Relaxed structures from a DFT study of gaseous PFBr2; name: dibromofluorophosphine

They can include metastable forms and fragments. An ion may have rearranged or come apart. Learned potentials proposed many of the starting structures.

The neutral form of PFBr2 (2 Br, 1 F and 1 P atoms, singlet), relaxed in ωB97X-D3(BJ):
4
pbc="F F F"
P -0.502 -0.134 -0.5
F 0.828 -0.885 -0.924
Br 0.333 1.879 -0.154
Br -0.659 -0.86 1.578

The cation of PFBr2 (2 Br, 1 F and 1 P atoms, charge +1, doublet), relaxed in ωB97X-D3(BJ):
4
pbc="F F F"
P -0.218 -0.158 -0.373
F 1.132 -0.821 -0.675
Br 0.044 1.925 -0.377
Br -0.958 -0.947 1.426

The anion of PFBr2 (2 Br, 1 F and 1 P atoms, charge -1, doublet), relaxed in ωB97X-D3(BJ):
4
pbc="F F F"
P -0.257 -0.161 0.282
F 0.737 0.438 -0.824
Br -2.214 0.455 -1.183
Br 1.734 -0.732 1.725
